Relaxed point defects in Ag2CdSiTeSe3 (P1)

Each is one defect in a periodic cell, named by the atoms that it adds and removes. Nearby atoms may have rearranged, and its site needn't be the most stable one. Unless it was free, the lattice is the bulk crystal's, which may come from another functional.

One Se vacancy (Ag12Cd6Se17Si6Te6, charge +2), relaxed in r2SCAN+rVV10:
47
Lattice="3.063 9.1829 -5.6138 0.003 0.1237 11.3223 12.0271 -0.0284 -0.0454" pbc="T T T"
Se 6.302 8.982 -4.186
Se 12.16 9.153 -4.003
Si 7.393 7.429 -2.916
Si 13.372 7.57 -2.876
Se 5.974 6.058 -1.776
Se 12.045 6.092 -1.711
Te 2.948 2.499 -1.405
Te 8.884 2.778 -1.358
Te 8.93 8.653 -1.317
Te 14.869 8.779 -1.257
Cd 1.981 4.872 -0.485
Ag 10.422 0.716 -0.426
Cd 7.482 4.806 -0.006
Ag 5.07 1.19 0.119
Ag 4.876 7.356 0.198
Ag 11.033 7.451 0.256
Se 5.666 3.392 1.331
Se 3.007 6.053 1.602
Se 9.072 6.179 1.616
Ag 6.942 7.698 2.523
Ag 6.754 1.397 2.595
Si 4.271 4.536 2.749
Ag 12.892 7.548 2.656
Ag 1.709 0.974 3.147
Si 9.678 4.993 3.424
Se 9.011 2.873 3.698
Se 3.118 9.099 3.706
Se 9.107 9.266 3.807
Se 2.981 3.114 3.996
Te 5.811 5.854 4.239
Te 11.831 5.714 4.418
Ag 7.977 4.522 5.43
Cd 4.68 1.72 5.519
Cd 10.599 1.795 5.58
Cd 4.512 7.944 5.61
Cd 10.586 8.009 5.624
Ag 2.02 4.455 5.953
Se 2.706 0.418 6.826
Se 8.807 0.426 7.026
Se 8.84 6.424 6.986
Se 6.269 3.147 7.071
Se 2.815 6.565 7.15
Se 12.167 3.104 7.2
Si 1.337 1.517 8.315
Ag 4.14 4.5 8.276
Ag 10.191 4.638 8.31
Si 7.388 1.616 8.378

One Se vacancy (Ag12Cd6Se17Si6Te6, charge -2), relaxed in r2SCAN+rVV10:
47
Lattice="3.063 9.1829 -5.6138 0.003 0.1237 11.3223 12.0271 -0.0284 -0.0454" pbc="T T T"
Cd 5.23 8.521 -4.548
Se 12.111 8.99 -4.156
Si 7.235 7.248 -3.258
Si 13.483 7.599 -2.983
Se 6.08 5.87 -1.741
Se 12.267 6.141 -1.686
Te 8.682 8.748 -1.704
Te 8.923 2.629 -1.531
Te 14.988 8.992 -1.509
Ag 10.523 7.401 -0.151
Ag 10.773 1.1 -0.082
Cd 1.666 4.496 -0.084
Ag 4.687 7.324 -0.085
Cd 7.456 4.466 0.027
Ag 3.445 1.736 0.761
Se 11.658 3.318 1.205
Se 11.745 9.236 1.424
Se 5.601 3.167 1.468
Se 3.126 5.964 1.552
Se 9.001 6.01 1.555
Ag 1.261 1.549 2.417
Ag 7.231 1.447 2.697
Si 10.396 4.566 2.664
Si 4.401 4.567 2.848
Ag 13.506 7.795 2.86
Ag 7.299 7.743 2.977
Se 9.083 3.081 3.843
Se 2.964 3.162 3.99
Se 3.415 9.175 4.099
Te 11.992 5.81 4.176
Te 5.653 6.04 4.42
Cd 4.439 1.543 5.497
Ag 7.639 4.506 5.458
Cd 10.46 7.727 5.539
Cd 10.36 1.579 5.632
Ag 2.005 4.536 6.023
Se 2.91 6.853 6.842
Se 2.736 0.119 6.963
Se 6.177 2.845 7.019
Se 12.191 2.888 7.045
Se 8.946 6.131 7.05
Ag 4.255 4.854 7.975
Si 1.39 1.417 8.319
Si 7.332 1.402 8.354
Ag 10.548 4.551 8.432
Te 3.068 2.883 9.526
Se 5.946 0.269 9.781

One Se vacancy (Ag12Cd6Se17Si6Te6, charge +1, atomic moments summing to 0.6 μB), relaxed in r2SCAN+rVV10:
47
Lattice="3.063 9.1829 -5.6138 0.003 0.1237 11.3223 12.0271 -0.0284 -0.0454" pbc="T T T"
Se 6.291 8.982 -4.171
Se 12.155 9.092 -4.013
Si 7.434 7.454 -2.907
Si 13.393 7.56 -2.871
Se 6.006 6.082 -1.773
Se 12.048 6.083 -1.724
Te 8.98 8.733 -1.355
Te 2.912 2.438 -1.336
Te 8.863 2.754 -1.341
Te 14.825 8.8 -1.213
Cd 2.008 4.882 -0.524
Ag 10.417 0.698 -0.416
Cd 7.496 4.817 0.004
Ag 5.142 1.128 0.185
Ag 4.893 7.379 0.177
Ag 11.057 7.481 0.233
Se 5.623 3.411 1.281
Se 9.105 6.192 1.527
Se 3.024 6.06 1.569
Ag 7.008 7.617 2.449
Ag 12.908 7.619 2.581
Ag 6.832 1.557 2.666
Si 4.256 4.538 2.739
Ag 1.71 0.942 3.2
Se 9.102 2.923 3.54
Si 9.476 5.195 3.575
Se 3.115 9.088 3.711
Se 9.137 9.196 3.869
Se 2.968 3.127 4.005
Te 11.889 5.707 4.235
Te 5.823 5.823 4.218
Cd 4.664 1.722 5.526
Cd 10.541 1.914 5.501
Ag 7.882 4.377 5.505
Cd 10.673 7.843 5.613
Cd 4.532 7.906 5.599
Ag 1.942 4.542 5.915
Se 2.723 0.404 6.866
Se 8.791 0.486 6.987
Se 8.802 6.408 6.991
Se 6.196 3.104 7.17
Se 12.162 3.102 7.191
Se 2.877 6.541 7.21
Si 1.324 1.513 8.316
Ag 10.152 4.613 8.304
Si 7.366 1.568 8.418
Ag 4.1 4.469 8.383

One Se vacancy (Ag12Cd6Se17Si6Te6, charge -1, atomic moments summing to 0.6 μB), loosely relaxed in r2SCAN+rVV10:
47
Lattice="3.063 9.1829 -5.6138 0.003 0.1237 11.3223 12.0271 -0.0284 -0.0454" pbc="T T T"
Cd 5.089 8.361 -4.733
Se 12.132 8.998 -4.168
Si 7.232 7.381 -3.217
Si 13.461 7.57 -2.994
Se 6.073 5.951 -1.786
Se 12.195 6.151 -1.722
Te 8.721 8.828 -1.705
Te 3.065 2.705 -1.605
Te 8.929 2.651 -1.556
Te 14.992 8.94 -1.524
Ag 10.774 1.151 -0.06
Cd 1.649 4.618 -0.109
Ag 4.738 7.365 -0.054
Ag 10.525 7.427 -0.121
Cd 7.462 4.501 -0.028
Ag 3.549 1.508 0.87
Se 11.68 3.355 1.169
Se 5.61 3.198 1.426
Se 3.134 6.019 1.551
Se 9.011 5.995 1.554
Ag 1.187 1.502 2.382
Ag 7.275 1.526 2.675
Si 10.411 4.558 2.665
Si 4.388 4.571 2.806
Ag 13.494 7.794 2.879
Ag 7.347 7.698 2.997
Se 2.957 3.098 3.88
Se 9.132 3.064 3.865
Te 11.988 5.806 4.193
Se 3.407 9.154 4.176
Te 5.661 5.997 4.419
Ag 7.686 4.502 5.438
Cd 4.405 1.568 5.523
Cd 10.484 7.775 5.51
Cd 10.431 1.569 5.657
Ag 1.948 4.433 5.946
Se 2.888 6.71 6.884
Se 2.762 0.128 7.038
Se 8.699 0.073 7.037
Se 6.182 2.875 6.996
Se 8.858 6.262 7
Se 12.198 2.881 7.161
Ag 4.284 4.711 8.003
Si 7.331 1.423 8.343
Si 1.422 1.411 8.412
Ag 10.427 4.639 8.38
Se 5.949 0.294 9.762

One Te vacancy (Ag12Cd6Se18Si6Te5, charge -2), relaxed in r2SCAN+rVV10:
47
Lattice="3.063 9.1829 -5.6138 0.003 0.1237 11.3223 12.0271 -0.0284 -0.0454" pbc="T T T"
Se 6.065 9.062 -4.122
Se 12.304 8.88 -3.847
Si 7.313 7.605 -2.854
Si 13.674 7.34 -2.636
Se 12.025 6.013 -1.614
Se 5.839 6.446 -1.545
Te 2.899 2.697 -1.42
Te 8.827 2.736 -1.415
Te 8.954 8.857 -1.402
Ag 3.528 8.306 -1.336
Cd 7.351 4.774 -0.107
Ag 4.777 1.258 0.036
Cd 13.526 4.614 0.033
Ag 10.635 1.156 0.093
Ag 10.95 7.47 0.285
Se 5.815 3.243 1.445
Se 11.772 3.178 1.425
Se 3.277 6.075 1.384
Se 9.119 5.969 1.526
Ag 13.283 7.708 2.465
Si 10.378 4.484 2.718
Si 4.417 4.603 2.7
Ag 1.24 1.372 2.839
Ag 7.418 1.569 2.825
Ag 7.281 7.934 2.77
Se 3.112 3.155 3.886
Se 9.262 9.189 4.039
Se 3.074 9.254 4.02
Se 9.308 3.022 4.096
Te 11.949 5.898 4.115
Te 5.984 5.92 4.184
Cd 11.615 1.587 4.922
Cd 4.379 1.586 5.644
Ag 1.519 4.22 5.643
Ag 7.668 4.253 5.665
Cd 4.402 7.678 5.71
Cd 10.671 7.72 5.87
Se 2.529 0.177 6.947
Se 8.881 0.474 6.858
Se 2.65 6.2 7.005
Se 8.605 6.413 7.06
Se 6.051 2.916 7.246
Se 12.022 2.913 7.275
Si 7.443 1.443 8.342
Si 1.365 1.497 8.416
Ag 4.32 4.732 8.434
Ag 10.168 4.761 8.434

One Te vacancy (Ag12Cd6Se18Si6Te5, charge -1, atomic moments summing to 0.6 μB), loosely relaxed in r2SCAN+rVV10:
47
Lattice="3.063 9.1829 -5.6138 0.003 0.1237 11.3223 12.0271 -0.0284 -0.0454" pbc="T T T"
Se 6.058 9.068 -4.052
Se 12.312 8.92 -3.872
Si 7.335 7.592 -2.822
Si 13.661 7.419 -2.691
Se 12.108 6.05 -1.63
Te 2.874 2.664 -1.503
Se 5.879 6.438 -1.492
Te 8.847 2.775 -1.443
Te 8.981 8.847 -1.385
Ag 3.528 8.237 -1.214
Cd 7.342 4.735 -0.063
Ag 4.705 1.214 -0.029
Ag 10.62 1.221 0.031
Cd 13.519 4.538 0.028
Ag 10.948 7.451 0.28
Se 5.75 3.199 1.426
Se 3.238 6.04 1.378
Se 11.807 3.127 1.501
Se 9.15 5.943 1.514
Ag 13.3 7.676 2.427
Si 10.405 4.492 2.735
Si 4.394 4.578 2.693
Ag 7.3 7.931 2.704
Ag 7.364 1.609 2.854
Ag 1.248 1.393 3
Se 15.08 9.23 3.936
Se 3.105 3.191 3.991
Se 9.268 9.19 4.002
Se 9.25 3.06 4.091
Te 5.991 5.922 4.13
Te 11.949 5.948 4.122
Cd 11.262 1.446 4.967
Cd 4.477 7.747 5.648
Cd 4.398 1.541 5.661
Ag 7.652 4.32 5.692
Ag 1.558 4.388 5.728
Cd 10.631 7.745 5.87
Se 8.897 0.452 6.848
Se 2.475 0.119 6.86
Se 12.023 2.893 7.146
Se 2.766 6.285 7.09
Se 8.64 6.413 7.095
Se 6.061 2.911 7.231
Si 1.329 1.463 8.331
Si 7.46 1.465 8.332
Ag 10.31 4.718 8.37
Ag 4.417 4.721 8.495

One Ag vacancy (Ag11Cd6Se18Si6Te6, charge -1), loosely relaxed in r2SCAN+rVV10:
47
Lattice="3.063 9.1829 -5.6138 0.003 0.1237 11.3223 12.0271 -0.0284 -0.0454" pbc="T T T"
Se 6.324 9.083 -4.28
Se 12.145 9.011 -4.108
Si 7.368 7.562 -2.96
Si 13.417 7.542 -2.932
Se 6.059 6.113 -1.759
Se 12.112 6.102 -1.718
Te 8.906 2.703 -1.455
Te 8.926 8.872 -1.457
Te 14.959 8.899 -1.475
Te 2.972 2.463 -1.296
Cd 1.628 4.626 -0.133
Cd 7.428 4.613 -0.018
Ag 10.802 1.265 0.096
Ag 4.78 7.438 0.071
Ag 10.764 7.41 0.079
Se 5.511 3.229 1.195
Se 11.817 3.309 1.366
Se 9.097 5.979 1.537
Se 3.085 6.053 1.551
Ag 1.346 1.411 2.51
Ag 7.047 1.648 2.612
Si 4.38 4.541 2.686
Si 10.381 4.497 2.709
Ag 13.185 7.635 2.672
Ag 7.38 7.792 2.812
Se 9.049 3.039 3.872
Se 3.027 3.135 3.917
Se 3.047 9.236 3.973
Te 5.905 5.858 4.188
Te 11.849 5.822 4.268
Cd 4.488 1.679 5.582
Cd 10.527 1.669 5.607
Cd 10.468 7.909 5.552
Ag 7.792 4.412 5.687
Cd 4.555 7.845 5.66
Ag 1.796 4.443 5.779
Se 2.726 0.264 7.037
Se 8.701 0.282 7.002
Se 8.79 6.429 7.034
Se 2.82 6.431 7.136
Se 6.114 3.02 7.18
Se 12.155 2.984 7.21
Ag 10.241 4.679 8.34
Si 1.362 1.492 8.443
Si 7.329 1.511 8.404
Ag 4.121 4.518 8.456
Se 5.923 0.328 9.729

One Cd vacancy (Ag12Cd5Se18Si6Te6, charge -2), relaxed in r2SCAN+rVV10:
47
Lattice="3.063 9.1829 -5.6138 0.003 0.1237 11.3223 12.0271 -0.0284 -0.0454" pbc="T T T"
Se 12.197 9.005 -4.136
Se 6.21 9.054 -4.122
Si 7.381 7.53 -2.905
Si 13.408 7.479 -2.907
Ag 10.458 4.677 -2.767
Se 6.013 6.145 -1.704
Se 12.42 5.989 -1.562
Te 8.954 2.676 -1.462
Te 2.996 8.938 -1.519
Te 8.921 8.819 -1.371
Te 2.496 2.877 -1.221
Ag 4.598 1.508 -0.141
Cd 7.516 4.667 -0.106
Ag 10.855 7.283 -0.001
Ag 10.952 1.327 0.22
Ag 4.686 7.458 0.225
Se 11.794 3.596 1.155
Se 3.037 5.742 1.275
Se 5.82 3.262 1.426
Se 9.085 6.031 1.551
Ag 0.991 1.704 2.455
Ag 13.441 7.438 2.503
Ag 7.248 1.437 2.693
Si 10.378 4.492 2.67
Si 4.338 4.569 2.659
Ag 7.234 7.66 2.729
Se 3.025 3.095 3.865
Se 9.058 3.086 3.931
Se 15.028 9.232 3.914
Te 11.878 5.843 4.194
Te 5.835 5.841 4.258
Cd 10.52 1.582 5.571
Cd 4.477 1.703 5.572
Cd 10.526 7.818 5.625
Cd 4.51 7.89 5.639
Ag 1.763 4.404 5.735
Ag 7.753 4.429 5.737
Se 8.724 0.201 7.006
Se 2.742 0.291 7.07
Se 2.793 6.426 7.069
Se 8.823 6.386 7.127
Se 12.119 2.937 7.162
Se 6.093 3.001 7.231
Si 7.395 1.498 8.371
Si 1.366 1.521 8.472
Ag 4.075 4.533 8.467
Se 6.021 0.118 9.59

One Cd vacancy (Ag12Cd5Se18Si6Te6, charge -1, atomic moments summing to 0.7 μB), relaxed in r2SCAN+rVV10:
47
Lattice="3.063 9.1829 -5.6138 0.003 0.1237 11.3223 12.0271 -0.0284 -0.0454" pbc="T T T"
Se 12.199 8.964 -4.141
Se 6.178 9.064 -4.106
Si 7.397 7.545 -2.912
Si 13.429 7.456 -2.915
Ag 10.421 4.665 -2.773
Se 6.024 6.178 -1.693
Se 12.42 5.947 -1.586
Te 2.987 8.928 -1.499
Te 8.944 2.665 -1.446
Te 8.952 8.839 -1.4
Te 2.56 2.876 -1.226
Ag 4.628 1.461 -0.06
Cd 7.526 4.682 -0.113
Ag 10.861 7.266 -0.035
Ag 10.916 1.339 0.246
Ag 4.68 7.453 0.254
Se 11.805 3.597 1.137
Se 3.03 5.767 1.322
Se 5.794 3.287 1.402
Se 9.094 6.041 1.537
Ag 0.968 1.707 2.471
Ag 13.425 7.506 2.512
Ag 7.272 1.456 2.636
Si 10.377 4.491 2.646
Si 4.332 4.562 2.687
Ag 7.226 7.647 2.726
Se 3.021 3.081 3.874
Se 9.05 3.092 3.912
Se 15.032 9.253 3.931
Te 11.9 5.833 4.161
Te 5.852 5.826 4.257
Cd 10.493 1.577 5.568
Cd 4.491 1.691 5.572
Cd 10.533 7.794 5.593
Cd 4.52 7.875 5.634
Ag 1.761 4.4 5.733
Ag 7.765 4.418 5.754
Se 8.701 0.201 7.008
Se 2.734 0.311 7.099
Se 2.814 6.405 7.064
Se 8.824 6.39 7.118
Se 6.09 3.004 7.235
Se 12.1 2.956 7.161
Si 7.38 1.497 8.383
Si 1.328 1.541 8.458
Ag 4.122 4.544 8.462
Se 5.993 0.118 9.595

One Si vacancy (Ag12Cd6Se18Si5Te6, charge -4), loosely relaxed in r2SCAN+rVV10:
47
Lattice="3.063 9.1829 -5.6138 0.003 0.1237 11.3223 12.0271 -0.0284 -0.0454" pbc="T T T"
Se 12.105 9.011 -4.102
Se 6.241 9.113 -4.019
Si 13.442 7.519 -2.994
Si 7.424 7.562 -2.874
Se 12.161 6.085 -1.754
Se 6.076 6.127 -1.708
Te 8.919 2.727 -1.555
Te 14.987 8.919 -1.594
Te 2.918 2.667 -1.39
Te 8.914 8.873 -1.342
Cd 7.4 4.506 0.013
Ag 10.702 1.262 0.053
Cd 1.675 4.789 0.058
Ag 4.54 7.327 0.107
Ag 10.839 7.374 0.079
Ag 5.039 1.326 0.157
Se 11.702 3.331 1.292
Se 5.668 3.381 1.468
Se 9.118 5.989 1.513
Se 3.081 6.01 1.731
Ag 7.022 1.463 2.443
Ag 13.29 7.6 2.419
Si 10.363 4.524 2.725
Ag 1.222 1.895 2.958
Ag 7.278 7.563 3.002
Se 9.01 3.109 3.91
Se 3.152 3.193 3.901
Se 9.128 9.271 3.901
Te 5.655 5.724 4.07
Se 3.105 9.24 4.088
Te 11.936 5.796 4.233
Cd 10.552 1.674 5.503
Cd 4.184 1.625 5.582
Ag 7.592 4.629 5.576
Cd 4.868 7.793 5.594
Cd 10.541 7.786 5.565
Ag 1.834 4.233 5.781
Se 8.761 0.291 6.964
Se 2.756 6.493 6.956
Se 6.084 2.944 7.074
Se 8.801 6.434 7.073
Se 2.673 0.124 7.165
Se 12.12 2.93 7.225
Si 7.36 1.543 8.303
Ag 4.193 4.658 8.288
Ag 10.313 4.719 8.323
Si 1.349 1.46 8.476

One Si vacancy (Ag12Cd6Se18Si5Te6, charge -3, atomic moments summing to 0.7 μB), relaxed in r2SCAN+rVV10:
47
Lattice="3.063 9.1829 -5.6138 0.003 0.1237 11.3223 12.0271 -0.0284 -0.0454" pbc="T T T"
Se 12.11 9.01 -4.104
Se 6.171 9.064 -4.099
Si 13.46 7.539 -2.989
Si 7.365 7.549 -2.908
Se 6.071 6.115 -1.696
Se 12.216 6.096 -1.714
Te 8.955 2.697 -1.573
Te 3.004 9.005 -1.587
Te 2.931 2.675 -1.359
Te 8.888 8.862 -1.41
Cd 7.426 4.459 -0.023
Ag 10.784 7.372 0.036
Ag 10.742 1.297 0.12
Cd 1.765 4.824 0.119
Ag 4.517 7.34 0.075
Ag 5.018 1.289 0.184
Se 11.763 3.368 1.316
Se 5.661 3.389 1.436
Se 9.1 5.971 1.495
Se 3.145 6.083 1.81
Ag 7.022 1.486 2.433
Ag 13.309 7.645 2.472
Si 10.372 4.541 2.724
Ag 7.193 7.583 2.8
Ag 1.362 1.963 2.939
Se 9.04 3.066 3.876
Se 3.289 3.299 3.929
Se 9.085 9.25 3.889
Te 5.773 5.692 4.127
Se 3.094 9.27 4.099
Te 11.929 5.819 4.231
Cd 10.549 1.647 5.544
Cd 4.263 1.645 5.586
Cd 4.687 7.71 5.607
Cd 10.531 7.809 5.567
Ag 1.722 4.098 5.714
Ag 7.679 4.432 5.653
Se 8.725 0.254 6.946
Se 2.683 6.411 6.954
Se 8.725 6.43 6.997
Se 2.638 0.182 7.107
Se 6.064 2.943 7.151
Se 12.076 2.947 7.276
Si 7.364 1.509 8.319
Ag 4.169 4.7 8.366
Ag 10.277 4.817 8.355
Si 1.354 1.492 8.494

One interstitial Se atom (Ag12Cd6Se19Si6Te6, charge -2), loosely relaxed in r2SCAN+rVV10:
49
Lattice="3.063 9.1829 -5.6138 0.003 0.1237 11.3223 12.0271 -0.0284 -0.0454" pbc="T T T"
Se 12.375 8.933 -4.276
Se 6.285 9.09 -4.183
Si 7.271 7.453 -2.912
Si 13.525 7.484 -2.94
Se 5.897 6.044 -1.805
Se 12.131 6.071 -1.812
Te 8.849 2.718 -1.366
Te 2.984 8.873 -1.403
Te 2.723 2.467 -1.293
Te 8.685 8.306 -1.031
Cd 1.765 4.835 -0.087
Cd 7.475 4.763 0.026
Ag 10.983 1.456 0.097
Ag 4.776 7.361 0.199
Ag 11.106 7.19 0.299
Se 4.982 3.953 0.456
Ag 5.514 1.383 0.842
Se 11.884 3.484 1.352
Se 9.155 6.002 1.676
Se 3.006 6.185 1.747
Ag 1.218 1.465 2.519
Ag 13.042 7.707 2.499
Si 4.465 4.319 2.682
Ag 7.192 7.857 2.675
Ag 7.307 0.288 2.767
Si 10.486 4.536 2.841
Se 6.048 2.531 3.247
Se 9.2 3.035 3.891
Se 2.764 3.242 3.905
Se 14.931 9.239 3.895
Te 5.875 5.918 4.128
Te 11.847 6.014 4.341
Cd 4.493 1.705 5.275
Cd 4.581 7.938 5.525
Cd 10.576 1.634 5.599
Ag 7.688 4.344 5.56
Cd 10.322 7.965 5.655
Ag 1.742 4.595 5.855
Se 2.653 0.393 6.92
Se 8.566 0.392 6.943
Se 8.679 6.389 6.995
Se 2.975 6.447 7.145
Se 6.03 3.02 7.15
Se 12.08 3.045 7.199
Ag 10.12 4.649 8.306
Si 1.239 1.484 8.381
Si 7.262 1.611 8.424
Ag 4.055 4.361 8.415
Se 5.84 0.34 9.705

One interstitial Se atom (Ag12Cd6Se19Si6Te6, charge -1, atomic moments summing to 0.7 μB), relaxed in r2SCAN+rVV10:
49
Lattice="3.063 9.1829 -5.6138 0.003 0.1237 11.3223 12.0271 -0.0284 -0.0454" pbc="T T T"
Se 12.358 8.906 -4.325
Se 6.297 9.06 -4.157
Si 7.286 7.405 -2.918
Si 13.494 7.48 -2.946
Se 5.889 6.013 -1.81
Se 12.11 6.079 -1.793
Te 8.854 2.705 -1.367
Te 2.96 8.876 -1.416
Te 2.73 2.444 -1.264
Te 8.684 8.362 -1.081
Cd 1.747 4.82 -0.105
Cd 7.486 4.749 -0.007
Ag 10.995 1.437 0.087
Ag 4.802 7.379 0.158
Ag 11.044 7.22 0.28
Se 4.989 3.922 0.528
Ag 5.454 1.397 0.949
Se 11.871 3.471 1.34
Se 9.119 5.994 1.672
Se 3.008 6.22 1.702
Ag 1.185 1.452 2.496
Ag 13.007 7.701 2.511
Si 4.411 4.472 2.696
Ag 7.228 7.9 2.679
Ag 7.392 0.339 2.817
Si 10.446 4.509 2.807
Se 6.172 2.668 3.24
Se 9.22 2.99 3.929
Se 2.823 3.208 3.865
Se 14.923 9.237 3.87
Te 5.866 5.989 4.143
Te 11.854 5.944 4.304
Cd 4.548 1.735 5.293
Ag 7.639 4.342 5.517
Cd 10.343 7.887 5.602
Cd 4.518 7.97 5.566
Cd 10.599 1.605 5.671
Ag 1.787 4.564 5.798
Se 2.668 0.4 6.904
Se 8.541 0.387 6.945
Se 8.693 6.347 6.995
Se 2.949 6.432 7.149
Se 6.024 3.034 7.176
Se 12.118 3.057 7.203
Ag 10.153 4.622 8.32
Si 1.259 1.477 8.379
Si 7.252 1.603 8.442
Ag 4.014 4.351 8.423
Se 5.842 0.349 9.757

One interstitial Te atom (Ag12Cd6Se18Si6Te7, charge -2), relaxed in r2SCAN+rVV10:
49
Lattice="3.063 9.1829 -5.6138 0.003 0.1237 11.3223 12.0271 -0.0284 -0.0454" pbc="T T T"
Se 12.417 8.963 -4.226
Se 6.307 9.12 -4.16
Si 13.545 7.469 -2.941
Si 7.267 7.488 -2.844
Se 12.135 6.091 -1.782
Se 6.025 5.997 -1.746
Te 8.859 2.728 -1.385
Te 3.095 8.769 -1.403
Te 2.698 2.439 -1.296
Te 8.679 8.38 -0.948
Cd 1.767 4.84 -0.071
Ag 10.984 1.503 0.108
Ag 4.956 7.314 0.275
Se 4.8 4.067 0.365
Ag 11.112 7.158 0.369
Cd 7.459 4.26 0.518
Ag 5.464 1.424 0.619
Se 11.946 3.469 1.434
Se 9.177 5.943 1.707
Se 2.966 6.29 1.758
Ag 7.07 0.042 2.51
Ag 7.068 7.89 2.461
Ag 13.019 7.901 2.47
Ag 1.253 1.461 2.563
Si 4.414 4.474 2.616
Te 6.505 2.693 2.916
Si 10.576 4.593 2.909
Se 2.942 3.198 3.922
Se 14.943 9.252 3.921
Te 5.888 6.014 4.1
Se 9.442 3.15 4.172
Te 11.966 6.123 4.319
Cd 4.753 1.819 5.265
Ag 7.729 4.518 5.595
Cd 4.556 7.951 5.616
Cd 10.376 8.051 5.564
Cd 10.79 1.496 5.661
Ag 1.698 4.493 5.784
Se 2.604 0.531 6.798
Se 8.527 0.473 6.807
Se 8.75 6.524 7.032
Se 2.938 6.383 7.122
Se 6.072 3.15 7.169
Se 12.054 3.087 7.275
Ag 10.087 4.719 8.341
Si 1.234 1.49 8.369
Si 7.29 1.646 8.369
Ag 4.065 4.429 8.527
Se 5.838 0.315 9.542

One interstitial Ag atom (Ag13Cd6Se18Si6Te6, charge +1), relaxed in r2SCAN+rVV10:
49
Lattice="3.063 9.1829 -5.6138 0.003 0.1237 11.3223 12.0271 -0.0284 -0.0454" pbc="T T T"
Se 12.274 8.969 -4.181
Se 6.153 9.073 -4.064
Si 13.469 7.442 -2.968
Si 7.333 7.525 -2.882
Se 12.054 6.056 -1.801
Se 6.019 6.077 -1.715
Te 14.912 8.768 -1.355
Te 2.85 2.583 -1.287
Te 8.876 2.566 -1.347
Te 8.804 8.759 -1.201
Cd 1.595 4.756 -0.094
Cd 7.664 4.752 -0.128
Ag 11.009 1.27 0.126
Ag 4.925 1.224 0.18
Ag 11.079 7.344 0.241
Ag 4.966 7.452 0.196
Se 5.679 3.491 1.246
Se 11.8 3.383 1.352
Se 3.113 6.139 1.554
Se 9.181 6.088 1.558
Ag 1 1.427 2.617
Ag 7.041 7.644 2.577
Ag 13.097 7.598 2.593
Si 10.385 4.543 2.736
Si 4.31 4.604 2.74
Ag 6.494 1.621 2.763
Se 2.968 3.11 3.834
Se 8.99 3.13 3.895
Se 8.992 9.242 3.868
Se 15.044 9.211 3.871
Ag 8.548 0.28 4.031
Te 5.911 5.805 4.268
Te 11.9 5.804 4.295
Cd 10.663 1.832 5.529
Cd 10.519 7.894 5.532
Cd 4.489 1.856 5.572
Cd 4.583 7.892 5.565
Ag 1.911 4.445 5.772
Ag 7.918 4.484 5.829
Se 2.711 0.419 6.983
Se 8.792 0.398 6.988
Se 2.921 6.421 7.11
Se 8.839 6.522 7.116
Se 6.15 3.081 7.203
Se 12.176 3.099 7.226
Ag 10.06 4.529 8.319
Si 1.311 1.533 8.431
Si 7.308 1.518 8.393
Ag 4.115 4.476 8.388

One interstitial Cd atom (Ag12Cd7Se18Si6Te6, charge +2), relaxed in r2SCAN+rVV10:
49
Lattice="3.063 9.1829 -5.6138 0.003 0.1237 11.3223 12.0271 -0.0284 -0.0454" pbc="T T T"
Se 12.322 8.924 -4.178
Se 6.245 9.026 -4.049
Si 7.356 7.422 -2.854
Si 13.531 7.415 -2.917
Se 12.098 6.029 -1.806
Se 6.05 5.969 -1.699
Te 8.924 2.488 -1.342
Te 2.867 2.585 -1.255
Te 2.974 8.777 -1.317
Te 8.624 8.678 -0.997
Cd 7.745 4.678 -0.119
Cd 1.666 4.803 -0.077
Ag 4.95 1.224 0.098
Ag 11.091 7.448 0.072
Ag 11.064 1.279 0.159
Ag 5.056 7.434 0.157
Se 5.706 3.501 1.271
Se 11.884 3.376 1.351
Se 9.269 6.057 1.517
Se 3.142 6.23 1.558
Ag 7.147 7.571 2.527
Ag 1.033 1.367 2.559
Ag 13.047 7.622 2.565
Si 10.453 4.518 2.713
Si 4.346 4.691 2.704
Ag 5.344 1.633 2.976
Cd 7.964 0.666 3.532
Se 2.987 3.144 3.772
Se 9.022 9.219 3.816
Se 15.034 9.196 3.894
Se 9.092 3.13 3.999
Te 5.966 5.814 4.269
Te 11.946 5.778 4.295
Cd 4.635 7.906 5.534
Cd 10.53 7.873 5.484
Cd 10.769 1.753 5.558
Cd 4.318 2.059 5.808
Ag 1.974 4.421 5.804
Ag 7.968 4.558 5.863
Se 8.786 0.414 6.894
Se 2.715 0.384 7.049
Se 2.959 6.446 7.095
Se 6.217 3.13 7.234
Se 12.227 3.092 7.24
Se 8.961 6.517 7.207
Ag 10.116 4.442 8.338
Si 7.348 1.503 8.367
Ag 4.09 4.456 8.363
Si 1.314 1.523 8.485

One interstitial Cd atom (Ag12Cd7Se18Si6Te6, charge +1, atomic moments summing to 0.6 μB), loosely relaxed in r2SCAN+rVV10:
49
Lattice="3.063 9.1829 -5.6138 0.003 0.1237 11.3223 12.0271 -0.0284 -0.0454" pbc="T T T"
Se 12.365 8.902 -4.276
Se 6.158 8.995 -4.049
Si 13.541 7.418 -2.985
Si 7.258 7.377 -2.861
Se 12.096 6.066 -1.837
Se 5.988 5.885 -1.706
Te 2.946 8.802 -1.358
Te 2.855 2.602 -1.29
Te 8.925 2.555 -1.305
Te 8.457 8.629 -1.013
Cd 7.74 4.734 -0.055
Cd 1.684 4.848 -0.128
Ag 10.986 7.566 -0.048
Ag 5.02 7.438 0.104
Ag 4.868 1.217 0.18
Ag 11.062 1.389 0.221
Se 5.7 3.489 1.269
Se 11.933 3.488 1.355
Se 9.311 6.138 1.513
Se 3.159 6.224 1.56
Ag 7.167 7.587 2.528
Ag 0.996 1.443 2.569
Si 10.514 4.633 2.75
Si 4.35 4.674 2.71
Ag 13.197 7.631 2.715
Ag 5.552 1.644 3.018
Cd 8.07 0.557 3.622
Se 3.01 3.123 3.78
Se 9.115 3.168 3.836
Se 8.995 9.261 3.882
Se 15.038 9.254 3.971
Te 5.981 5.801 4.255
Te 12 5.837 4.373
Cd 10.592 1.725 5.515
Cd 4.615 7.859 5.525
Cd 10.493 7.867 5.517
Cd 4.336 2.002 5.799
Ag 1.965 4.352 5.819
Ag 8.041 4.486 5.778
Se 2.696 0.366 7.043
Se 8.83 0.321 7.058
Se 2.981 6.384 7.095
Se 12.159 3.031 7.187
Se 6.278 3.061 7.181
Se 8.884 6.49 7.187
Ag 4.161 4.377 8.299
Ag 10.128 4.464 8.322
Si 7.381 1.484 8.425
Si 1.294 1.525 8.465
